Relaxed point defects in Bi3ScS6 (R-3)

Each is one defect in a periodic cell, named by the atoms that it adds and removes. Nearby atoms may have rearranged, and its site needn't be the most stable one. Unless it was free, the lattice is the bulk crystal's, which may come from another functional.

Ta in place of one Bi atom (Bi17S36Sc6Ta), loosely relaxed in HSE06:
60
Lattice="5.8703 -10.1676 0 -5.8703 -10.1676 0 0 0 -13.0884" pbc="T T T"
Sc 0.079 -20.144 -12.99
S -0.871 -11.659 -12.351
S 1.923 -14.112 -12.348
S -1.261 -15.645 -12.076
Bi 1.188 -10.044 -11.562
S 3.956 -9.12 -11.571
S 0.863 -1.757 -11.528
S 1.064 -18.464 -11.321
Bi 3.327 -12.182 -11.337
Bi -2.641 -6.433 -11.233
Bi 1.813 -4.5 -11.239
Sc -0.135 -13.663 -10.902
Bi -3.031 -10.716 -10.446
S -1.083 -8.32 -10.437
Ta -1.033 -17.475 -10.316
S -0.613 -4.815 -10.284
S 2.526 -6.71 -9.84
S 0.539 -15.686 -9.521
S -2.215 -13.125 -9.529
S 1.346 -12.079 -9.532
Sc 0.054 -6.777 -8.765
S -0.789 -18.33 -8.087
S 4.522 -11.991 -7.893
S -3.735 -10.483 -7.861
S -2.038 -6.444 -7.267
S 0.738 -8.718 -7.205
S 1.238 -5.165 -7.104
Bi 0.871 -16.235 -6.955
Bi 2.1 -11.525 -6.971
Bi -2.821 -12.906 -6.876
Sc 5.797 -10.265 -6.566
Bi -1.895 -8.861 -6.182
Bi 2.726 -7.319 -6.138
Bi -0.867 -4.004 -6.099
S -1.32 -15.175 -5.9
S 1.985 -13.926 -5.869
S -0.813 -11.626 -5.844
S -4.544 -8.466 -5.259
S 3.666 -9.846 -5.233
S 0.769 -2.027 -5.064
Sc -0.09 -13.571 -4.365
S -1.338 -8.473 -3.577
S 2.204 -7.102 -3.51
S -0.77 -4.73 -3.444
S 1.293 -12.02 -2.866
S 0.703 -15.503 -2.812
S -2.103 -13.331 -2.722
Bi -3.959 -8.06 -2.714
Bi 3.07 -9.657 -2.584
Bi 0.856 -2.725 -2.427
Sc -0.007 -6.802 -2.144
Bi 2.742 -14.22 -1.799
Bi -0.891 -10.9 -1.84
S -0.705 -18.448 -1.703
Bi -1.911 -15.807 -1.684
S -3.838 -10.409 -1.545
S 4.506 -11.749 -1.163
S 0.84 -8.929 -0.915
S -2.172 -6.54 -0.771
S 1.37 -5.107 -0.772

Ta in place of one Bi atom (Bi17S36Sc6Ta, charge -1, atomic moments summing to 0.7 μB), relaxed in HSE06:
60
Lattice="5.8703 -10.1676 0 -5.8703 -10.1676 0 0 0 -13.0884" pbc="T T T"
Sc 0.076 -20.131 -12.971
S 1.903 -14.126 -12.364
S -0.88 -11.672 -12.338
S -1.294 -15.642 -12.073
Bi 1.189 -10.061 -11.555
S 3.966 -9.179 -11.541
S 0.831 -1.751 -11.549
Bi 3.352 -12.204 -11.394
S -4.747 -8.341 -11.303
Bi -2.634 -6.435 -11.239
Bi 1.865 -4.549 -11.2
Sc -0.141 -13.696 -10.884
Bi -3.101 -10.657 -10.464
S -1.084 -8.317 -10.446
Ta -1.03 -17.474 -10.334
S -0.617 -4.817 -10.293
S 2.505 -6.742 -9.827
S 1.376 -12.106 -9.557
S 0.55 -15.717 -9.5
S -2.215 -13.123 -9.525
Sc 0.064 -6.766 -8.784
S -0.815 -18.29 -8.007
S 4.526 -11.98 -7.908
S -3.757 -10.483 -7.867
S -2.036 -6.445 -7.266
S 0.727 -8.722 -7.234
S 1.228 -5.148 -7.113
Bi 2.102 -11.527 -6.984
Bi 0.848 -16.3 -6.926
Bi -2.828 -12.915 -6.898
Sc 5.778 -10.231 -6.581
Bi -1.879 -8.855 -6.191
Bi 2.747 -7.348 -6.202
Bi -0.872 -3.987 -6.103
S -1.326 -15.171 -5.907
S 1.994 -13.894 -5.867
S -0.814 -11.629 -5.861
S 3.645 -9.842 -5.229
S -4.536 -8.498 -5.241
S 0.744 -2.009 -5.062
Sc -0.084 -13.561 -4.377
S -1.326 -8.463 -3.589
S 2.227 -7.089 -3.502
S -0.762 -4.734 -3.45
S 0.703 -15.507 -2.84
S 1.28 -12.017 -2.845
S -2.109 -13.332 -2.735
Bi -3.938 -8.059 -2.705
Bi 3.056 -9.613 -2.584
Bi 0.83 -2.727 -2.429
Sc 0.019 -6.801 -2.145
Bi 2.724 -14.234 -1.799
Bi -0.905 -10.919 -1.812
S -0.702 -18.444 -1.704
Bi -1.945 -15.805 -1.683
S -3.847 -10.413 -1.55
S 4.499 -11.748 -1.173
S 0.822 -8.931 -0.907
S -2.153 -6.531 -0.778
S 1.367 -5.102 -0.762

Ta in place of one Bi atom (Bi17S36Sc6Ta, charge -2, atomic moments summing to 1.4 μB), relaxed in HSE06:
60
Lattice="5.8703 -10.1676 0 -5.8703 -10.1676 0 0 0 -13.0884" pbc="T T T"
Sc 0.028 -20.104 -12.935
S 1.9 -14.126 -12.363
S -0.881 -11.683 -12.32
S -1.31 -15.657 -12.123
Bi 1.227 -10.049 -11.559
S 0.853 -1.737 -11.573
S 3.948 -9.228 -11.478
Bi 3.376 -12.168 -11.401
S -4.723 -8.342 -11.291
Bi -2.635 -6.417 -11.235
Bi 1.887 -4.548 -11.215
Sc -0.153 -13.76 -10.882
Bi -3.108 -10.609 -10.477
S -1.076 -8.295 -10.451
Ta -1 -17.407 -10.309
S -0.608 -4.802 -10.304
S 2.509 -6.72 -9.821
S 1.37 -12.123 -9.577
S -2.223 -13.138 -9.537
S 0.551 -15.707 -9.429
Sc 0.072 -6.739 -8.789
S -0.786 -18.309 -7.986
S 4.535 -11.984 -7.93
S -3.753 -10.488 -7.875
S 0.734 -8.721 -7.264
S -2.034 -6.445 -7.257
S 1.22 -5.142 -7.097
Bi 2.101 -11.528 -7.022
Bi -2.832 -12.942 -6.921
Bi 0.85 -16.333 -6.842
Sc 5.779 -10.234 -6.597
Bi -1.866 -8.859 -6.188
Bi 2.778 -7.401 -6.219
Bi -0.868 -3.964 -6.104
S -1.337 -15.166 -5.872
S 1.996 -13.874 -5.871
S -0.796 -11.632 -5.914
S 3.647 -9.846 -5.232
S -4.516 -8.548 -5.218
S 0.745 -2.011 -5.067
Sc -0.076 -13.524 -4.387
S -1.335 -8.466 -3.587
S 2.185 -7.152 -3.534
S -0.765 -4.73 -3.447
S 0.718 -15.487 -2.869
S 1.268 -11.993 -2.826
S -2.089 -13.28 -2.735
Bi -3.941 -8.064 -2.689
Bi 3.005 -9.582 -2.573
Bi 0.816 -2.743 -2.406
Sc 0.027 -6.8 -2.151
Bi 2.727 -14.219 -1.779
Bi -0.947 -10.94 -1.775
S -0.701 -18.433 -1.701
Bi -1.875 -15.787 -1.71
S -3.867 -10.397 -1.526
S 4.501 -11.767 -1.154
S 0.825 -8.903 -0.894
S -2.146 -6.514 -0.77
S 1.382 -5.088 -0.801

Ta in place of one Bi atom (Bi17S36Sc6Ta, charge -3, atomic moments summing to 0.7 μB), relaxed in HSE06:
60
Lattice="5.8703 -10.1676 0 -5.8703 -10.1676 0 0 0 -13.0884" pbc="T T T"
Sc -5.7 -9.945 -12.976
S 1.905 -14.1 -12.41
S -0.876 -11.732 -12.356
S -1.258 -15.692 -12.04
S 3.995 -9.13 -11.662
Bi 3.448 -12.175 -11.604
Bi 1.111 -10.192 -11.483
S 0.9 -1.724 -11.481
Bi -2.647 -6.412 -11.28
S -4.69 -8.374 -11.208
Bi 1.87 -4.537 -11.227
Sc -0.095 -13.703 -10.868
S -1.069 -8.261 -10.452
Bi -3.025 -10.679 -10.397
Ta -1.012 -17.493 -10.348
S -0.615 -4.785 -10.346
S 2.517 -6.736 -9.833
S 1.402 -12.142 -9.567
S 0.575 -15.733 -9.497
S -2.183 -13.162 -9.506
Sc 0.082 -6.706 -8.798
S -0.792 -18.29 -8.027
S 4.54 -11.953 -7.939
S -3.773 -10.519 -7.861
S 0.757 -8.73 -7.363
S -1.986 -6.413 -7.241
S 1.228 -5.099 -7.144
Bi 2.144 -11.453 -6.988
Bi 0.891 -16.253 -6.902
Bi -2.821 -12.929 -6.884
Sc 5.729 -10.217 -6.558
Bi 2.824 -7.501 -6.275
Bi -1.832 -8.878 -6.207
Bi -0.853 -3.959 -6.124
S -1.309 -15.183 -5.895
S 1.989 -13.845 -5.927
S -0.779 -11.625 -5.91
S -4.482 -8.483 -5.304
S 3.639 -9.805 -5.211
S 0.769 -1.976 -5.08
Sc -0.074 -13.547 -4.345
S -1.14 -8.558 -3.693
S 2.101 -7.046 -3.612
S -0.776 -4.679 -3.472
S 0.868 -15.505 -2.979
S 1.298 -11.972 -2.882
Bi -3.87 -7.922 -2.768
S -2.088 -13.317 -2.734
Bi 0.993 -2.686 -2.41
Sc -0.067 -6.759 -2.187
Bi 2.763 -9.016 -2.001
Bi 2.735 -14.122 -1.903
Bi -1.015 -11.002 -1.932
S -0.345 -18.405 -1.735
S -3.784 -10.406 -1.555
Bi -2.15 -16.318 -1.47
S 4.578 -11.75 -1.02
S 0.467 -8.795 -0.755
S -2.203 -6.483 -0.816
S 1.264 -5.045 -0.759

Ta in place of one Bi atom (Bi17S36Sc6Ta, charge -4, atomic moments summing to 1.4 μB), loosely relaxed in HSE06:
60
Lattice="5.8703 -10.1676 0 -5.8703 -10.1676 0 0 0 -13.0884" pbc="T T T"
Sc 0.129 -20.093 -12.953
S 1.898 -14.114 -12.415
S -0.89 -11.743 -12.353
S -1.297 -15.682 -12.093
Bi 3.465 -12.163 -11.594
S 3.954 -9.165 -11.645
Bi 1.15 -10.188 -11.496
S 0.915 -1.717 -11.504
Bi -2.651 -6.414 -11.281
S -4.668 -8.394 -11.189
Bi 1.902 -4.535 -11.205
Sc -0.113 -13.746 -10.887
S -1.065 -8.255 -10.458
Bi -3.049 -10.619 -10.408
S -0.616 -4.788 -10.359
Ta -0.997 -17.435 -10.329
S 2.51 -6.728 -9.828
S 1.405 -12.156 -9.6
S -2.181 -13.168 -9.509
S 0.555 -15.724 -9.45
Sc 0.081 -6.692 -8.806
S -0.753 -18.332 -8.018
S 4.55 -11.968 -7.962
S -3.766 -10.534 -7.863
S 0.756 -8.726 -7.381
S -1.991 -6.423 -7.24
S 1.217 -5.09 -7.146
Bi 2.151 -11.459 -7.017
Bi -2.813 -12.958 -6.9
Bi 0.881 -16.311 -6.842
Sc 5.729 -10.22 -6.576
Bi 2.838 -7.527 -6.282
Bi -1.819 -8.888 -6.208
Bi -0.859 -3.946 -6.131
S -1.315 -15.188 -5.878
S 1.997 -13.826 -5.943
S -0.763 -11.633 -5.944
S -4.471 -8.53 -5.28
S 3.633 -9.826 -5.219
S 0.759 -1.983 -5.081
Sc -0.056 -13.535 -4.355
S -1.155 -8.558 -3.691
S 2.069 -7.076 -3.647
S -0.788 -4.67 -3.471
S 0.886 -15.506 -3.022
S 1.293 -11.964 -2.868
S -2.079 -13.295 -2.765
Bi -3.855 -7.95 -2.747
Bi 0.952 -2.694 -2.4
Sc -0.055 -6.75 -2.205
Bi 2.715 -14.115 -1.896
Bi -1.023 -11.017 -1.895
Bi 2.777 -8.94 -1.89
S -0.32 -18.363 -1.685
Bi -2.136 -16.258 -1.494
S -3.794 -10.401 -1.539
S 4.596 -11.77 -1.035
S -2.198 -6.474 -0.819
S 1.277 -5.038 -0.774
S 0.436 -8.758 -0.734

Mn in place of one Bi atom (Bi17MnS36Sc6, charge +4, atomic moments summing to 3.6 μB), loosely relaxed in r2SCAN+rVV10:
60
Lattice="5.8703 -10.1676 0 -5.8703 -10.1676 0 0 0 -13.0884" pbc="T T T"
Sc 0.052 -20.204 -13.004
S -0.846 -11.521 -12.361
S -1.253 -15.218 -12.148
S 2.162 -13.952 -12.094
S 0.763 -1.942 -11.481
S 3.827 -9.918 -11.426
Bi 0.882 -9.534 -11.39
Bi -2.774 -6.375 -11.394
Bi 1.834 -4.598 -11.255
S 0.872 -18.672 -11.05
Sc 0.016 -13.291 -10.907
S -0.518 -16.016 -10.479
Bi 4.048 -12.44 -10.386
Bi -3.049 -10.795 -10.389
Mn 4.571 -8.065 -10.378
S 2.274 -7.231 -10.428
S -0.693 -4.978 -10.392
S -1.255 -8.403 -10.276
S -2.112 -13.161 -9.484
S 1.412 -11.826 -9.46
Sc 0.133 -6.83 -8.743
S -0.968 -18.369 -8.168
S 4.636 -12.018 -7.84
S -3.63 -10.485 -7.821
S 1.41 -5.139 -7.325
S 0.81 -8.743 -7.187
S -1.887 -6.416 -7.247
Bi 1.016 -16.19 -7.052
Bi -2.763 -12.913 -6.856
Bi 1.929 -11.43 -6.874
Sc 0.004 -20.295 -6.601
Bi -1.757 -8.861 -6.156
Bi 2.892 -7.262 -6.2
Bi -0.794 -4.082 -6.083
S -1.145 -15.262 -5.901
S 2.12 -14.014 -5.887
S -0.64 -11.621 -5.853
S -4.605 -8.078 -5.43
S 3.773 -9.792 -5.212
S 0.858 -1.886 -5.11
Sc 0.068 -13.618 -4.352
S -1.315 -8.419 -3.559
S 2.2 -6.937 -3.559
S -0.809 -4.63 -3.391
S -2.104 -13.261 -2.987
S 1.382 -11.965 -2.873
S 0.76 -15.429 -2.679
Bi 3.162 -9.642 -2.59
Bi -4.041 -7.918 -2.634
Bi 0.928 -2.576 -2.526
Sc 0.022 -6.716 -2.138
Bi -2.009 -15.708 -1.978
Bi -0.882 -10.771 -1.895
Bi 2.784 -14.028 -1.662
S -0.714 -18.335 -1.486
S -3.762 -10.324 -1.381
S 4.555 -11.661 -1.345
S 0.837 -8.832 -0.885
S -2.257 -6.605 -0.815
S 1.401 -4.99 -0.745

Mn in place of one Bi atom (Bi17MnS36Sc6, charge +2, atomic moments summing to 3.8 μB), loosely relaxed in r2SCAN+rVV10:
60
Lattice="5.8703 -10.1676 0 -5.8703 -10.1676 0 0 0 -13.0884" pbc="T T T"
Sc -5.804 -10.068 -13
S -0.892 -11.488 -12.317
S -1.348 -15.101 -12.244
S 2.162 -13.84 -12.174
S 3.818 -9.91 -11.525
S 0.754 -1.973 -11.542
Bi -2.848 -6.312 -11.384
Bi 0.886 -9.501 -11.349
Bi 1.892 -4.62 -11.212
S -4.881 -8.582 -11.118
Sc -0.032 -13.331 -10.923
S -0.367 -15.954 -10.659
Bi 4.045 -12.407 -10.427
Bi -3.127 -10.737 -10.41
Mn 4.628 -8.022 -10.434
S 2.268 -7.238 -10.397
S -0.766 -4.957 -10.367
S -1.297 -8.35 -10.307
S -2.136 -13.158 -9.482
S 1.413 -11.921 -9.454
Sc 0.086 -6.799 -8.749
S -0.915 -18.319 -8.032
S 4.634 -11.955 -7.856
S -3.648 -10.475 -7.803
S 0.792 -8.763 -7.26
S 1.392 -5.141 -7.314
S -1.918 -6.437 -7.22
Bi 0.868 -16.333 -7.025
Bi -2.783 -12.916 -6.885
Bi 1.947 -11.498 -6.888
Sc -0.022 -20.24 -6.577
Bi 2.886 -7.347 -6.199
Bi -1.728 -8.861 -6.139
Bi -0.805 -4.079 -6.099
S 2.108 -13.995 -5.9
S -0.644 -11.646 -5.874
S -1.178 -15.302 -5.805
S -4.565 -8.13 -5.341
S 3.745 -9.808 -5.158
S 0.835 -1.905 -5.121
Sc 0.091 -13.605 -4.347
S -1.294 -8.423 -3.532
S 2.195 -6.999 -3.528
S -0.738 -4.677 -3.444
S -2.051 -13.243 -2.927
S 1.372 -11.948 -2.842
S 0.778 -15.414 -2.669
Bi 3.142 -9.609 -2.551
Bi -3.981 -7.901 -2.591
Bi 0.942 -2.628 -2.557
Sc 0.063 -6.721 -2.112
Bi -1.964 -15.737 -1.942
Bi -0.914 -10.807 -1.832
Bi 2.815 -13.996 -1.675
S -0.685 -18.335 -1.478
S 4.602 -11.672 -1.427
S -3.769 -10.346 -1.442
S 0.826 -8.821 -0.82
S -2.222 -6.558 -0.788
S 1.412 -5.002 -0.733

Mn in place of one Bi atom (Bi17MnS36Sc6, atomic moments summing to 3.8 μB), relaxed in r2SCAN+rVV10:
60
Lattice="5.8703 -10.1676 0 -5.8703 -10.1676 0 0 0 -13.0884" pbc="T T T"
Sc -0.019 -20.196 -13.015
S -1.337 -15.485 -12.25
S 2.141 -13.869 -12.271
S -0.781 -11.578 -12.27
S 0.785 -1.878 -11.574
S -4.606 -8.426 -11.534
Bi -2.826 -6.169 -11.361
Bi 0.991 -9.392 -11.295
Bi 1.967 -4.702 -11.344
S 4.072 -9.565 -11.194
Sc -0.05 -13.659 -10.967
Bi 4.089 -12.265 -10.475
Bi -3.015 -10.772 -10.508
S -1.243 -8.358 -10.352
Mn -0.556 -17.909 -10.281
S -0.739 -4.784 -10.318
S 2.103 -7.082 -10.234
S 0.571 -15.87 -9.671
S -2.165 -13.236 -9.551
S 1.368 -11.992 -9.56
Sc -0.007 -6.742 -8.774
S -0.871 -18.327 -7.989
S 4.573 -11.947 -7.916
S -3.686 -10.461 -7.917
S 0.698 -8.71 -7.238
S -2.072 -6.448 -7.237
S 1.273 -5.158 -7.22
Bi 0.821 -16.319 -7.005
Bi 1.849 -11.472 -7.015
Bi -2.834 -12.987 -6.946
Sc -0.005 -20.306 -6.584
Bi -1.888 -8.891 -6.156
Bi 2.76 -7.355 -6.151
Bi -0.907 -4.075 -6.108
S -1.338 -15.177 -5.861
S 2.001 -13.908 -5.95
S -0.741 -11.63 -5.934
S 3.698 -9.856 -5.231
S -4.559 -8.398 -5.228
S 0.781 -1.992 -5.155
Sc -0.017 -13.557 -4.376
S 2.133 -7.091 -3.571
S -1.347 -8.495 -3.548
S -0.789 -4.711 -3.511
S 1.291 -11.948 -2.869
S 0.722 -15.452 -2.787
S -2.064 -13.188 -2.801
Bi 3.065 -9.598 -2.636
Bi -3.968 -7.995 -2.62
Bi 0.87 -2.635 -2.525
Sc 0 -6.774 -2.184
Bi 2.78 -14.078 -1.762
Bi -1.89 -15.691 -1.74
Bi -0.919 -10.873 -1.739
S -0.753 -18.382 -1.605
S -3.829 -10.409 -1.471
S 4.517 -11.7 -1.368
S 0.857 -8.771 -0.778
S -2.194 -6.484 -0.842
S 1.311 -5.016 -0.832

Mn in place of one Bi atom (Bi17MnS36Sc6, charge -2, atomic moments summing to 4 μB), relaxed in r2SCAN+rVV10:
60
Lattice="5.8703 -10.1676 0 -5.8703 -10.1676 0 0 0 -13.0884" pbc="T T T"
Sc -0.03 -20.255 -13.033
S 2.135 -13.873 -12.273
S -0.793 -11.569 -12.28
S -1.295 -15.574 -12.143
S 0.722 -1.907 -11.559
S -4.692 -8.477 -11.477
S 3.862 -9.759 -11.411
Bi 0.943 -9.51 -11.332
Bi -2.871 -6.233 -11.309
Bi 1.966 -4.714 -11.288
Sc -0.047 -13.629 -10.934
Bi 3.978 -12.269 -10.526
Bi -3.129 -10.636 -10.548
Mn -0.896 -17.666 -10.422
S -1.274 -8.355 -10.292
S -0.717 -4.867 -10.323
S 2.16 -7.124 -10.234
S 0.713 -15.658 -9.579
S -2.193 -13.22 -9.576
S 1.309 -11.884 -9.556
Sc 0.026 -6.764 -8.766
S -0.836 -18.28 -7.99
S 4.536 -11.896 -7.93
S -3.698 -10.444 -7.94
S 0.748 -8.7 -7.207
S -2.038 -6.443 -7.219
S 1.301 -5.162 -7.221
Bi 0.852 -16.277 -7.025
Bi -2.811 -12.986 -6.971
Bi 1.892 -11.443 -6.985
Sc -0.01 -20.272 -6.6
Bi -1.915 -8.882 -6.151
Bi 2.847 -7.372 -6.168
Bi -0.867 -4.037 -6.113
S -1.315 -15.136 -5.872
S 2.031 -13.878 -5.903
S -0.744 -11.623 -5.905
S 3.707 -9.864 -5.214
S -4.512 -8.433 -5.215
S 0.802 -1.989 -5.198
Sc -0.006 -13.545 -4.339
S -1.313 -8.486 -3.559
S 2.187 -7.068 -3.548
S -0.818 -4.761 -3.542
S 0.724 -15.462 -2.757
S 1.291 -11.943 -2.829
S -2.006 -13.22 -2.721
Bi 3.01 -9.648 -2.603
Bi -3.929 -7.928 -2.591
Bi 0.997 -2.721 -2.533
Sc 0.026 -6.767 -2.185
Bi 2.865 -14.06 -1.76
Bi -0.99 -10.801 -1.775
Bi -1.892 -15.822 -1.704
S -0.715 -18.422 -1.631
S 4.57 -11.741 -1.475
S -3.849 -10.462 -1.523
S 0.894 -8.76 -0.802
S -2.162 -6.49 -0.823
S 1.336 -5.023 -0.818

Mn in place of one Bi atom (Bi17MnS36Sc6, charge -1, atomic moments summing to 4.6 μB), loosely relaxed in r2SCAN+rVV10:
60
Lattice="5.8703 -10.1676 0 -5.8703 -10.1676 0 0 0 -13.0884" pbc="T T T"
Sc -0.029 -20.235 -12.999
S 2.141 -13.878 -12.264
S -0.785 -11.563 -12.291
S -1.3 -15.479 -12.22
S 0.73 -1.902 -11.542
S 3.86 -9.773 -11.383
S -4.707 -8.474 -11.428
Bi 0.959 -9.5 -11.312
Bi -2.873 -6.252 -11.3
Bi 1.971 -4.689 -11.313
Sc -0.036 -13.614 -10.917
Bi 4.018 -12.297 -10.508
Bi -3.134 -10.613 -10.523
Mn -0.955 -17.749 -10.369
S -1.269 -8.353 -10.298
S 2.19 -7.112 -10.274
S -0.703 -4.877 -10.342
S 0.626 -15.693 -9.605
S -2.186 -13.206 -9.573
S 1.325 -11.889 -9.551
Sc 0.044 -6.765 -8.781
S -0.85 -18.31 -7.96
S 4.563 -11.921 -7.916
S -3.696 -10.441 -7.92
S 0.754 -8.707 -7.229
S -2.026 -6.445 -7.241
S 1.312 -5.165 -7.238
Bi 0.84 -16.285 -7.056
Bi -2.796 -13.003 -6.988
Bi 1.887 -11.441 -6.993
Sc -0.017 -20.283 -6.588
Bi -1.895 -8.877 -6.154
Bi 2.83 -7.375 -6.164
Bi -0.879 -4.064 -6.135
S -1.305 -15.151 -5.887
S 2.038 -13.89 -5.944
S -0.724 -11.625 -5.93
S 3.708 -9.859 -5.192
S -4.508 -8.444 -5.201
S 0.787 -1.993 -5.172
Sc 0.014 -13.554 -4.375
S -1.326 -8.474 -3.555
S 2.165 -7.084 -3.548
S -0.774 -4.724 -3.527
S 1.315 -11.953 -2.859
S 0.74 -15.466 -2.797
S -2.03 -13.209 -2.806
Bi 3.065 -9.585 -2.599
Bi -3.942 -8.018 -2.601
Bi 0.885 -2.648 -2.563
Sc 0.02 -6.766 -2.171
Bi -0.895 -10.866 -1.755
Bi -1.885 -15.696 -1.718
Bi 2.802 -14.111 -1.745
S -0.733 -18.39 -1.571
S -3.821 -10.435 -1.457
S 4.557 -11.725 -1.438
S 0.84 -8.787 -0.796
S -2.178 -6.491 -0.811
S 1.34 -5.018 -0.82

Mn in place of one Bi atom (Bi17MnS36Sc6, charge +1, atomic moments summing to 3.1 μB), loosely relaxed in r2SCAN+rVV10:
60
Lattice="5.8703 -10.1676 0 -5.8703 -10.1676 0 0 0 -13.0884" pbc="T T T"
Sc -0.012 -20.164 -12.995
S -0.749 -11.585 -12.325
S 2.149 -13.912 -12.236
S -1.273 -15.703 -12.122
S 0.777 -1.856 -11.553
S 1.017 -18.49 -11.323
Bi 0.992 -9.511 -11.348
S 3.993 -9.549 -11.259
Bi -2.836 -6.225 -11.347
Bi 1.946 -4.694 -11.309
Sc -0.047 -13.641 -10.963
Bi 4.106 -12.253 -10.488
Bi -3.028 -10.766 -10.487
Mn -0.938 -17.632 -10.383
S -1.189 -8.344 -10.384
S -0.696 -4.817 -10.36
S 2.26 -7.08 -10.211
S 0.381 -15.766 -9.608
S -2.183 -13.17 -9.586
S 1.344 -11.954 -9.579
Sc 0.037 -6.753 -8.763
S -0.853 -18.335 -8.141
S 4.564 -11.986 -7.93
S -3.676 -10.463 -7.93
S -2.056 -6.436 -7.299
S 0.711 -8.702 -7.222
S 1.287 -5.149 -7.223
Bi 0.819 -16.303 -7.012
Bi 1.83 -11.47 -7.005
Bi -2.829 -12.971 -6.937
Sc 5.862 -10.163 -6.632
Bi -1.892 -8.861 -6.172
Bi 2.785 -7.341 -6.165
Bi -0.899 -4.081 -6.101
S 1.996 -13.921 -5.953
S -1.328 -15.187 -5.866
S -0.747 -11.619 -5.886
S 3.701 -9.858 -5.291
S -4.575 -8.416 -5.266
S 0.801 -1.992 -5.17
Sc -0.016 -13.579 -4.364
S -1.327 -8.444 -3.577
S 2.206 -7.054 -3.555
S -0.752 -4.694 -3.478
S 1.319 -11.985 -2.861
S 0.73 -15.469 -2.761
S -2.053 -13.237 -2.766
Bi 3.08 -9.639 -2.658
Bi -3.938 -7.997 -2.647
Bi 0.898 -2.639 -2.509
Sc 0.032 -6.771 -2.162
Bi -0.906 -10.875 -1.789
Bi -1.858 -15.788 -1.717
Bi 2.79 -14.081 -1.729
S -0.735 -18.413 -1.646
S -3.789 -10.361 -1.379
S 4.53 -11.696 -1.335
S 0.903 -8.81 -0.832
S -2.194 -6.537 -0.799
S 1.338 -5.006 -0.814

Mn in place of one Bi atom (Bi17MnS36Sc6, charge +3, atomic moments summing to 4.4 μB), loosely relaxed in r2SCAN+rVV10:
60
Lattice="5.8703 -10.1676 0 -5.8703 -10.1676 0 0 0 -13.0884" pbc="T T T"
Sc -5.798 -10.063 -13.025
S -0.86 -11.486 -12.327
S -1.311 -15.115 -12.234
S 2.153 -13.906 -12.126
S 3.792 -9.938 -11.574
S 0.761 -1.941 -11.485
Bi 0.877 -9.51 -11.369
Bi -2.781 -6.354 -11.378
Bi 1.816 -4.585 -11.247
S 0.928 -18.712 -11.109
Sc -0.004 -13.303 -10.91
S -0.487 -15.989 -10.642
Bi 3.999 -12.38 -10.407
Bi -3.093 -10.748 -10.379
Mn 4.562 -8.088 -10.414
S 2.263 -7.218 -10.402
S -0.704 -4.957 -10.367
S -1.28 -8.37 -10.276
S -2.127 -13.16 -9.484
S 1.403 -11.862 -9.448
Sc 0.118 -6.813 -8.723
S -0.923 -18.307 -8.037
S 4.63 -11.956 -7.852
S -3.642 -10.477 -7.799
S 1.403 -5.138 -7.302
S 0.811 -8.765 -7.241
S -1.907 -6.432 -7.234
Bi 0.907 -16.317 -7.011
Bi -2.778 -12.917 -6.868
Bi 1.951 -11.478 -6.864
Sc -0.022 -20.233 -6.583
Bi 2.913 -7.333 -6.209
Bi -1.719 -8.866 -6.149
Bi -0.813 -4.08 -6.097
S 2.112 -14.002 -5.91
S -0.64 -11.639 -5.859
S -1.163 -15.293 -5.817
S -4.552 -8.134 -5.344
S 3.751 -9.805 -5.158
S 0.84 -1.901 -5.133
Sc 0.099 -13.61 -4.349
S -1.284 -8.428 -3.542
S 2.2 -6.97 -3.527
S -0.792 -4.664 -3.425
S -2.063 -13.259 -2.961
S 1.386 -11.954 -2.849
S 0.781 -15.424 -2.673
Bi 3.154 -9.622 -2.554
Bi -3.994 -7.911 -2.606
Bi 0.938 -2.606 -2.574
Sc 0.045 -6.716 -2.12
Bi -1.988 -15.73 -1.977
Bi -0.895 -10.793 -1.864
Bi 2.807 -14.007 -1.668
S -0.685 -18.334 -1.491
S 4.601 -11.68 -1.419
S -3.759 -10.354 -1.443
S 0.812 -8.825 -0.844
S -2.222 -6.568 -0.785
S 1.412 -4.995 -0.744

Mn in place of one Bi atom (Bi17MnS36Sc6, charge +4, atomic moments summing to 3.9 μB), relaxed in HSE06:
60
Lattice="5.8703 -10.1676 0 -5.8703 -10.1676 0 0 0 -13.0884" pbc="T T T"
Sc -5.79 -10.06 -13.034
S -0.887 -11.478 -12.336
S -1.273 -15.112 -12.199
S 2.174 -13.892 -12.108
S 3.779 -9.952 -11.606
S 0.753 -1.935 -11.48
Bi 0.845 -9.486 -11.409
Bi -2.714 -6.342 -11.389
Bi 1.757 -4.565 -11.31
S 0.866 -18.7 -11.092
Sc 0 -13.269 -10.921
S -0.5 -15.978 -10.601
S 2.212 -7.217 -10.463
Bi 3.978 -12.337 -10.388
Bi -3.107 -10.778 -10.393
Mn 4.502 -8.094 -10.425
S -1.258 -8.376 -10.268
S -0.672 -4.957 -10.337
S -2.126 -13.122 -9.501
S 1.419 -11.84 -9.441
Sc 0.167 -6.847 -8.732
S -1.012 -18.274 -7.989
S 4.589 -11.937 -7.823
S -3.647 -10.477 -7.812
S 0.866 -8.762 -7.171
S -1.845 -6.445 -7.2
S 1.481 -5.221 -7.244
Bi 0.949 -16.303 -6.983
Bi -2.751 -12.842 -6.896
Bi 1.965 -11.525 -6.868
Sc -0.005 -20.245 -6.572
Bi 2.9 -7.331 -6.159
Bi -1.696 -8.831 -6.113
Bi -0.766 -4.13 -6.083
S 2.127 -14.042 -5.891
S -0.642 -11.665 -5.857
S -1.133 -15.34 -5.828
S -4.499 -8.138 -5.367
S 0.837 -1.908 -5.158
S 3.772 -9.794 -5.136
Sc 0.093 -13.637 -4.334
S -1.285 -8.424 -3.544
S 2.235 -6.975 -3.52
S -0.766 -4.635 -3.459
S -2.096 -13.314 -3.01
S 1.363 -11.973 -2.821
S 0.748 -15.418 -2.623
Bi 3.207 -9.697 -2.564
Bi -4.028 -7.916 -2.601
Bi 0.932 -2.595 -2.619
Sc 0.021 -6.703 -2.167
Bi -2.029 -15.7 -1.976
Bi -0.891 -10.76 -1.854
Bi 2.747 -13.994 -1.639
S -0.669 -18.364 -1.541
S -3.762 -10.339 -1.468
S 4.612 -11.688 -1.44
S 0.736 -8.819 -0.872
S -2.215 -6.545 -0.799
S 1.374 -4.982 -0.775
